Relaxed surfaces of Nb2SnC (P63/mmc)

Miller indices refer to the conventional cell with roughly a = 3.3 Å, c = 13.8 Å. A slab's termination, or an adsorbate's site, needn't be the most stable one. Unless it was free, the lattice is the bulk crystal's, which may come from another functional.

A (0001) slab (2 C, 4 Nb and 2 Sn atoms), relaxed in r2SCAN with the first 3 atoms held:
8
Lattice="3.2649 0 0 -1.6324 2.8275 0 0 0 26.2583" pbc="T T F"
C 0 0 10.837
Nb 0 1.885 11.974
Sn 1.632 0.942 14.284
Sn 0 1.885 7.196
Nb 1.632 0.942 9.692
Nb 0 1.885 16.586
C 0 0 17.771
Nb 1.632 0.942 18.84

A (10-10) slab (8 C, 16 Nb and 8 Sn atoms), relaxed in r2SCAN:
32
Lattice="3.2649 0 0 0 13.7888 0 0 0 27.0323" pbc="T T F"
Sn 1.632 3.447 7.418
Nb 0 1.243 8.609
Nb 0 5.651 8.609
C 1.632 0.013 9.26
C 1.632 6.882 9.26
Sn 0 3.447 10.324
Nb 0 7.938 10.281
Nb 0 12.745 10.281
Sn 1.632 10.342 10.739
Nb 1.632 1.196 11.247
Nb 1.632 5.698 11.247
C 0 0.005 12.157
C 0 6.889 12.157
Nb 1.632 8.073 13.06
Nb 1.632 12.611 13.06
Sn 1.632 3.447 13.198
Sn 0 10.342 13.835
Nb 0 1.178 13.972
Nb 0 5.716 13.972
C 1.632 6.899 14.876
C 1.632 13.784 14.876
Nb 0 8.091 15.785
Nb 0 12.593 15.785
Sn 0 3.447 16.294
Sn 1.632 10.342 16.708
Nb 1.632 1.044 16.752
Nb 1.632 5.851 16.752
C 0 6.907 17.772
C 0 13.776 17.772
Nb 1.632 8.138 18.424
Nb 1.632 12.546 18.424
Sn 0 10.342 19.614

A (10-11) slab (8 C, 16 Nb and 8 Sn atoms), relaxed in r2SCAN with the first 13 atoms held:
32
Lattice="3.2649 0 0 1.6324 14.0757 0 0 0 26.7801" pbc="T T F"
C 1.632 12.94 11.314
Nb 1.632 4.694 11.547
Nb 3.265 11.637 12.009
Sn 1.632 9.184 12.468
C 3.265 5.618 12.699
Sn 1.632 2.052 12.93
Nb 1.632 13.675 13.389
Nb 1.632 6.542 13.85
C 3.265 12.372 14.084
Nb 3.265 4.126 14.317
Nb 1.632 11.069 14.779
Sn 3.265 8.616 15.238
C 1.632 5.05 15.469
Sn 1.633 3.147 7.396
Nb 3.265 0.715 8.13
C 3.265 13.432 8.535
Nb 3.265 5.156 8.981
Nb 1.633 12.176 9.315
Sn 3.266 9.693 9.487
C 1.633 6.233 9.865
Sn 3.265 2.626 10.173
Nb 1.633 0.201 10.672
Nb 3.265 7.116 11.032
Sn 3.265 1.433 15.99
Nb 3.265 13.067 16.128
Nb 3.265 6.092 16.592
C 1.633 11.839 16.939
Nb 1.632 3.643 17.044
Nb 3.265 10.494 17.302
C 3.265 4.495 18.262
Sn 1.633 8.294 18.501
Nb 1.633 5.585 19.047

A (10-12) slab (8 C, 16 Nb and 8 Sn atoms), relaxed in r2SCAN:
32
Lattice="3.2649 0 0 0 14.9034 0 0 0 25.2347" pbc="T T F"
Nb 0 4.311 7.676
Sn 0 1.533 7.773
C 1.632 5.238 8.634
Nb 1.632 14.052 8.612
C 0 12.645 8.74
Sn 0 8.787 8.879
Nb 1.632 11.268 9.261
Nb 0 5.928 9.939
Nb 1.632 3.419 10.03
Sn 1.632 0.718 10.901
Nb 0 13.11 10.995
C 0 4.181 11.313
C 1.632 11.648 11.368
Sn 1.632 7.79 11.591
Nb 0 10.217 11.762
Nb 1.632 4.947 12.578
Nb 0 2.446 12.657
Nb 1.632 12.08 13.472
Sn 0 14.506 13.644
C 1.632 3.213 13.921
C 0 10.648 13.867
Nb 1.632 9.187 14.24
Sn 0 6.676 14.334
Nb 0 3.974 15.205
Nb 1.632 1.465 15.296
Nb 0 11.029 15.974
Sn 1.632 13.51 16.356
C 1.632 9.652 16.495
C 0 2.155 16.601
Nb 0 8.245 16.622
Sn 1.632 5.861 17.462
Nb 1.632 3.082 17.559

A (0001) slab (8 C, 16 Nb and 8 Sn atoms), relaxed in r2SCAN:
32
Lattice="3.2649 0 0 0 11.3099 0 0 0 28.5688" pbc="T T F"
Sn 0 7.583 7.313
Sn 1.632 10.377 7.32
Nb 1.632 0.927 9.704
Nb 0 3.779 9.697
Nb 1.632 6.6 9.678
Nb 0 9.417 9.762
C 0 0.015 10.832
C 1.632 2.854 10.78
C 0 5.644 10.804
C 1.632 8.434 10.848
Nb 0 1.911 11.962
Nb 1.632 4.719 11.975
Nb 0 7.504 12.005
Nb 1.632 10.362 12.013
Sn 1.632 0.937 14.268
Sn 0 3.761 14.284
Sn 1.632 6.592 14.301
Sn 0 9.415 14.284
Nb 0 1.849 16.564
Nb 1.632 4.707 16.556
Nb 0 7.566 16.607
Nb 1.632 10.374 16.594
C 1.632 2.779 17.721
C 0 5.67 17.737
C 1.632 8.509 17.789
C 0 11.299 17.765
Nb 0 3.762 18.806
Nb 1.632 0.945 18.891
Nb 1.632 6.582 18.865
Nb 0 9.434 18.871
Sn 1.632 4.722 21.249
Sn 0 1.928 21.256
